Relaxed structures: Pnma SrNbO3(101) on Cmcm HfSi2(010)

1 cell of SrNbO3(101) on 5 of HfSi2(010), with [10-1] along [10-2]; the film is strained by +1.5% and +1.2% in the plane and −0.6% along its normal. The learned potential PET-MAD placed the film on the substrate, for up to three pairs of terminations. DFT then relaxed up to 6 Å on each side of the interface, with the rest of the substrate held and the rest of the film rigid, and the same atoms of each slab alone.

The interface (20 Hf, 12 Nb, 36 O, 40 Si and 12 Sr atoms), relaxed in r2SCAN+rVV10:
120
Lattice="-7.2765 3.6495 0 -3.6382 -7.299 0 0 0 38.4" pbc="T T F"
Si -6.371 -5.476 7.038
Si -2.732 -5.476 7.038
Si -8.186 -3.646 7.047
Si -4.547 -3.646 7.047
Si -6.371 -1.827 7.038
Si -2.732 -1.827 7.038
Si -8.186 0.003 7.047
Si -4.547 0.003 7.047
Si -0.909 0.003 7.047
Si -6.371 1.823 7.038
Hf -4.549 -5.476 9.192
Hf -8.187 -1.827 9.192
Hf -4.549 -1.827 9.192
Hf -0.911 -1.827 9.192
Hf -4.549 1.823 9.192
Si -10.006 -3.651 9.852
Si -6.367 -3.651 9.852
Si -2.729 -3.651 9.852
Si -6.367 -0.002 9.852
Si -2.729 -0.002 9.852
Si -8.186 -3.649 11.43
Si -4.548 -3.65 11.43
Si -8.186 0 11.43
Si -4.548 0 11.43
Si -0.91 0 11.43
Hf -6.367 -5.474 12.188
Hf -2.729 -5.474 12.188
Hf -6.367 -1.825 12.188
Hf -2.729 -1.825 12.188
Hf -6.367 1.825 12.188
Si -4.548 -5.474 14.29
Si -10.005 -3.649 14.288
Si -6.367 -3.649 14.288
Si -2.729 -3.65 14.288
Si -8.186 -1.825 14.29
Si -4.548 -1.825 14.29
Si -0.91 -1.825 14.29
Si -6.367 0 14.288
Si -2.729 0 14.288
Si -4.548 1.825 14.29
Hf -4.585 -3.651 16.382
Hf -8.176 -3.643 16.391
Hf -8.174 0.031 16.39
Hf -4.563 -0.024 16.39
Hf -0.889 -0.012 16.387
Si -2.713 -5.442 17.121
Si -6.398 -5.513 17.177
Si -6.396 -1.801 17.246
Si -2.767 -1.826 17.182
Si -6.304 1.804 17.234
Si -4.533 -5.488 18.631
Si -8.13 1.83 18.71
Si -8.206 -1.707 18.779
Si -4.664 -1.792 18.864
Si -4.535 1.68 18.889
Hf -2.88 -3.578 19.298
Hf -2.582 -0.086 19.324
Hf -6.457 -3.779 19.391
Hf -9.876 -3.539 19.357
Hf -6.469 0.039 19.567
O -6.171 -4.408 21.418
O -3.176 -3.627 21.386
Nb -8.678 -1.332 21.354
O -2.011 -0.098 21.404
Nb -7.54 2.488 21.38
O -9.999 -2.975 21.452
Nb -5.023 -2.541 21.451
O -7.566 0.485 21.497
Nb -3.806 1.245 21.496
O -4.528 -0.728 22.047
O -7.014 -2.036 22.102
O -5.45 1.944 22.162
Sr -4.37 -5.51 23.045
Sr -2.703 -1.761 23.517
O -9.085 -0.899 23.51
O -7.585 2.759 23.533
Sr -8.02 -3.674 23.626
O -5.018 -3.047 23.57
Sr -6.327 -0.008 23.564
O -3.206 1.131 23.569
O -9.914 -2.758 25.381
O -7.137 -1.837 25.368
Nb -9.017 -0.941 25.432
O -4.388 -0.916 25.351
O -5.377 1.817 25.356
Nb -7.202 2.757 25.434
Nb -5.312 -2.768 25.455
Nb -3.505 0.932 25.464
O -8.104 0.899 25.628
O -6.281 -4.532 25.748
O -3.502 -3.669 25.783
O -1.724 0.005 25.779
Sr -6.31 0.018 27.346
Sr -8.038 -3.676 27.421
Sr -2.667 -1.805 27.387
Sr -4.391 -5.503 27.453
O -5.435 -2.486 27.475
O -8.891 -1.177 27.472
O -3.788 0.83 27.474
O -6.904 2.809 27.472
O -6.246 -4.569 29.215
O -8.001 0.871 29.21
O -3.505 -3.599 29.259
O -1.735 -0.05 29.258
Nb -5.341 -2.721 29.477
Nb -8.994 -0.926 29.476
Nb -3.537 0.896 29.478
Nb -7.163 2.748 29.476
O -9.948 -2.714 29.653
O -7.188 -1.867 29.654
O -4.478 -0.894 29.683
O -5.327 1.867 29.653
Sr -7.776 -3.803 31.244
Sr -2.614 -1.834 31.227
Sr -6.535 0.138 31.205
Sr -4.447 -5.464 31.269
O -5.302 -3.138 31.42
O -9.035 -0.531 31.414
O -3.187 1.105 31.419
O -7.505 2.525 31.413

The strained slab of Pnma SrNbO3(101) alone (12 Nb, 36 O and 12 Sr atoms), relaxed in r2SCAN+rVV10:
60
Lattice="-7.2765 3.6495 0 -3.6382 -7.299 0 0 0 23.04" pbc="T T F"
O -6.287 -4.572 6.542
O -3.553 -3.663 6.523
O -1.732 -0.011 6.522
O -8.091 0.896 6.542
Nb -5.366 -2.772 6.641
Nb -9.014 -0.906 6.64
Nb -3.531 0.91 6.641
Nb -7.208 2.718 6.64
O -9.917 -2.751 6.676
O -7.19 -1.838 6.688
O -4.463 -0.924 6.676
O -5.37 1.813 6.688
Sr -4.437 -5.498 8.428
Sr -8.098 -3.663 8.448
Sr -2.659 -1.829 8.405
Sr -6.275 -0.014 8.427
O -5.303 -2.897 8.546
O -9.083 -0.778 8.545
O -3.394 0.933 8.546
O -7.352 2.696 8.545
O -9.869 -2.775 10.394
O -7.158 -1.772 10.383
O -4.383 -0.964 10.408
O -5.405 1.747 10.381
Nb -5.372 -2.746 10.528
Nb -9.013 -0.933 10.525
Nb -3.556 0.898 10.528
Nb -7.187 2.731 10.525
O -6.345 -4.542 10.673
O -3.584 -3.724 10.705
O -1.703 0.049 10.706
O -8.16 0.929 10.682
Sr -6.336 0.011 12.41
Sr -4.417 -5.509 12.518
Sr -8.064 -3.682 12.486
O -5.461 -2.493 12.54
Sr -2.693 -1.812 12.452
O -8.917 -1.184 12.537
O -3.813 0.823 12.539
O -6.929 2.802 12.537
O -6.272 -4.576 14.28
O -3.53 -3.606 14.324
O -1.761 -0.057 14.323
O -8.027 0.864 14.275
Nb -5.367 -2.728 14.542
Nb -9.019 -0.932 14.541
Nb -3.562 0.889 14.542
Nb -7.189 2.741 14.541
O -9.973 -2.721 14.718
O -7.214 -1.874 14.719
O -4.504 -0.901 14.747
O -5.352 1.86 14.718
Sr -4.472 -5.471 16.334
Sr -7.802 -3.81 16.308
Sr -2.64 -1.841 16.292
Sr -6.561 0.131 16.27
O -5.328 -3.144 16.485
O -9.06 -0.538 16.479
O -3.213 1.098 16.484
O -7.531 2.519 16.478

The interface (20 Hf, 12 Nb, 36 O, 40 Si and 12 Sr atoms), relaxed in r2SCAN+rVV10:
120
Lattice="-7.2765 3.6495 0 -3.6382 -7.299 0 0 0 38.4" pbc="T T F"
Si -4.549 -5.474 6.884
Si -8.187 -1.825 6.884
Si -4.549 -1.825 6.884
Si -0.911 -1.825 6.884
Si -4.549 1.825 6.884
Hf -10.008 -3.65 7.587
Hf -6.369 -3.65 7.587
Hf -2.731 -3.65 7.587
Hf -6.369 0 7.587
Hf -2.731 0 7.587
Si -6.368 -5.472 9.655
Si -2.73 -5.472 9.655
Si -8.19 -3.647 9.66
Si -4.551 -3.647 9.66
Si -6.368 -1.822 9.655
Si -2.73 -1.822 9.655
Si -8.19 0.003 9.66
Si -4.551 0.003 9.66
Si -0.913 0.003 9.66
Si -6.368 1.827 9.655
Hf -4.548 -5.474 11.77
Hf -8.186 -1.825 11.77
Hf -4.548 -1.825 11.77
Hf -0.91 -1.825 11.77
Hf -4.548 1.825 11.77
Si -10.005 -3.649 12.529
Si -6.367 -3.649 12.529
Si -2.729 -3.65 12.529
Si -6.367 0 12.529
Si -2.729 0 12.529
Si -8.186 -3.649 14.081
Si -4.548 -3.65 14.081
Si -8.186 0 14.081
Si -4.548 0 14.081
Si -0.91 0 14.081
Hf -6.367 -5.474 14.839
Hf -2.729 -5.474 14.839
Hf -6.367 -1.825 14.839
Hf -2.729 -1.825 14.839
Hf -6.367 1.825 14.839
Si -4.555 -5.526 16.945
Si -2.676 -3.656 16.944
Si -6.429 -3.632 16.931
Si -4.548 -1.774 16.931
Si -10.036 -3.615 16.969
Si -8.19 -1.817 17.003
Si -0.93 -1.84 16.965
Si -6.352 -0.032 16.951
Si -2.732 -0.001 17.008
Si -4.535 1.847 16.953
Hf -4.564 -3.633 18.824
Si -6.386 1.84 18.767
Hf -4.556 0.059 19.135
Hf -8.273 -3.645 19.193
Hf -8.112 0.01 19.203
Hf -0.923 -0.036 19.185
Si -6.276 -5.37 19.782
Si -6.215 -1.983 19.947
Si -2.879 -5.267 19.95
Si -2.882 -1.959 19.959
Nb -6.378 1.825 21.275
O -8.662 -3.893 21.479
O -0.703 -0.5 21.533
O -4.756 0.488 21.491
Nb -8.208 -1.847 21.578
Nb -2.717 0.129 21.641
O -7.675 0.211 21.553
Nb -4.722 -3.912 21.684
O -6.176 -2.383 21.735
O -3.184 -2.001 21.652
O -2.95 -4.978 21.828
O -5.575 -5.474 22.542
Sr -5.483 -0.826 23.548
Sr -1.844 -2.733 23.563
O -8.158 -1.961 23.642
O -6.284 1.854 23.566
Sr -3.635 -6.535 23.692
Sr -7.477 -4.515 23.731
O -4.52 -3.272 23.686
O -2.977 -0.233 23.693
O -5.46 -5.493 25.498
O -2.741 -4.508 25.492
O -0.981 -0.982 25.492
O -7.257 -0.031 25.501
Nb -4.584 -3.642 25.59
Nb -8.228 -1.809 25.611
Nb -2.774 -0.003 25.611
Nb -6.432 1.805 25.581
O -9.198 -3.634 25.743
O -6.444 -2.797 25.807
O -4.573 0.972 25.769
O -3.733 -1.792 25.93
Sr -1.909 -2.712 27.485
Sr -5.543 -0.886 27.527
Sr -3.637 -6.406 27.561
Sr -7.266 -4.583 27.593
O -4.49 -3.907 27.612
O -8.311 -1.567 27.615
O -2.502 0.079 27.612
O -6.663 1.749 27.614
O -9.122 -3.65 29.355
O -6.38 -2.68 29.399
O -3.6 -1.859 29.35
O -4.611 0.869 29.398
Nb -4.593 -3.656 29.616
Nb -8.216 -1.802 29.617
Nb -2.762 0.018 29.616
Nb -6.412 1.815 29.617
O -5.547 -5.445 29.793
O -2.787 -4.598 29.794
O -0.925 -0.863 29.793
O -7.353 0.025 29.822
Sr -2.134 -2.592 31.345
Sr -3.375 -6.534 31.384
Sr -7.322 -4.545 31.409
Sr -5.489 -0.915 31.367
O -4.634 -3.261 31.554
O -8.177 -2.218 31.56
O -3.104 -0.205 31.553
O -6.062 2.024 31.559

The interface (20 Hf, 12 Nb, 36 O, 40 Si and 12 Sr atoms), relaxed in r2SCAN+rVV10:
120
Lattice="-7.2765 3.6495 0 -3.6382 -7.299 0 0 0 38.4" pbc="T T F"
Hf -8.189 -3.652 6.89
Hf -4.551 -3.652 6.89
Hf -8.189 -0.002 6.89
Hf -4.551 -0.002 6.89
Hf -0.913 -0.002 6.89
Si -6.37 -5.476 7.096
Si -2.732 -5.476 7.096
Si -6.37 -1.827 7.096
Si -2.732 -1.827 7.096
Si -6.37 1.823 7.096
Si -4.549 -5.478 8.883
Si -8.187 -1.828 8.883
Si -4.549 -1.828 8.883
Si -0.91 -1.828 8.883
Si -4.549 1.821 8.883
Hf -10.005 -3.652 9.726
Hf -6.367 -3.652 9.726
Hf -2.729 -3.652 9.726
Hf -6.367 -0.003 9.726
Hf -2.729 -0.003 9.726
Si -6.367 -5.474 11.798
Si -2.729 -5.474 11.798
Si -8.186 -3.649 11.8
Si -4.548 -3.65 11.8
Si -6.367 -1.825 11.798
Si -2.729 -1.825 11.798
Si -8.186 0 11.8
Si -4.548 0 11.8
Si -0.91 0 11.8
Si -6.367 1.825 11.798
Hf -4.548 -5.474 13.9
Hf -8.186 -1.825 13.9
Hf -4.548 -1.825 13.9
Hf -0.91 -1.825 13.9
Hf -4.548 1.825 13.9
Si -10.01 -3.664 14.647
Si -6.371 -3.653 14.648
Si -6.361 0.015 14.649
Si -2.723 -3.644 14.65
Si -2.728 0 14.664
Si -8.199 -3.659 16.209
Si -4.546 -3.646 16.186
Si -8.172 0.012 16.209
Si -4.554 0.019 16.221
Si -0.899 -0.016 16.218
Hf -6.346 -5.473 16.91
Hf -2.723 -5.458 16.91
Hf -6.372 -1.837 16.907
Hf -2.743 -1.818 16.918
Hf -6.367 1.825 17.09
Si -4.485 -5.457 19.047
Si -2.749 -3.591 19.039
Si -8.181 -1.833 18.974
Si -2.723 0.01 18.956
Si -6.348 -3.698 19.054
Si -9.982 -3.524 19.125
Si -4.617 -1.83 19.056
Si -1.039 -1.807 19.131
Si -6.406 -0.129 19.119
Si -4.413 1.816 19.109
Nb -3.766 -6.414 21.463
Nb -7.314 -4.479 21.472
Nb -1.828 -2.862 21.466
Nb -5.4 -0.92 21.469
O -5.604 -5.478 21.809
O -2.767 -4.724 21.805
O -3.529 -1.888 21.805
O -4.619 0.795 21.827
O -6.372 -2.652 21.936
O -9.033 -3.72 21.965
O -0.877 -0.862 21.952
O -7.377 0.004 21.969
Sr -4.576 -3.674 23.394
Sr -2.746 -0.033 23.414
Sr -8.23 -1.847 23.476
Sr -6.376 1.79 23.456
O -3.759 -6.243 23.719
O -7.23 -4.729 23.717
O -2.015 -2.852 23.72
O -5.294 -0.939 23.722
O -0.928 -0.954 25.547
Nb -3.674 -6.424 25.577
Nb -7.293 -4.6 25.581
O -9.111 -3.658 25.551
O -6.345 -2.794 25.577
Nb -1.845 -2.764 25.578
Nb -5.472 -0.952 25.581
O -7.307 -0.06 25.552
O -5.498 -5.537 25.903
O -2.78 -4.586 25.873
O -3.643 -1.834 25.903
O -4.591 0.888 25.86
Sr -4.618 -3.661 27.545
Sr -8.261 -1.838 27.503
O -3.566 -6.683 27.63
O -7.387 -4.343 27.633
O -1.578 -2.697 27.63
O -5.739 -1.026 27.633
Sr -2.704 -0.06 27.611
Sr -6.351 1.767 27.579
O -5.456 -5.456 29.417
O -2.676 -4.635 29.368
O -3.686 -1.906 29.416
O -4.559 0.874 29.373
Nb -3.668 -6.431 29.634
Nb -7.292 -4.577 29.636
Nb -1.838 -2.758 29.634
Nb -5.488 -0.961 29.636
O -9.139 -3.724 29.812
O -6.429 -2.75 29.84
O -0.984 -0.921 29.811
O -7.278 0.011 29.811
Sr -4.565 -3.691 31.385
Sr -8.486 -1.718 31.363
Sr -2.759 -0.021 31.427
Sr -6.089 1.64 31.402
O -3.71 -6.037 31.572
O -7.253 -4.994 31.578
O -2.18 -2.98 31.571
O -5.138 -0.752 31.577
